Relaxed crystal structures

RbInTe2 (C2/c), relaxed in PBE:
{"group": "C2/c", "cell": {"a": 9.787, "b": 11.602, "c": 7.37, "beta": 122.82}, "sites": [["Rb", "4e", 0, 0.3824, 0.25], ["In", "4e", 0, -0.0063, 0.25], ["Te", "8f", 0.1934, 0.1276, 0.1474]]}

Cs4NaInTe4 (I222), relaxed in PBE:
{"group": "I222", "cell": {"a": 8.133, "b": 15.566, "c": 7.709}, "sites": [["In", "2a", 0, 0, 0], ["Na", "2c", 0, 0, 0.5], ["Te", "8k", 0.1938, 0.1057, 0.2238], ["Cs", "8k", 0.1759, 0.3571, 0.2427]]}

YInTe2 (R-3m), relaxed in PBE:
{"group": "R-3m", "cell": {"a": 4.419, "c": 24.357}, "sites": [["In", "3a", 0, 0, 0], ["Y", "3b", 0, 0, 0.5], ["Te", "6c", 0, 0, 0.2395]]}
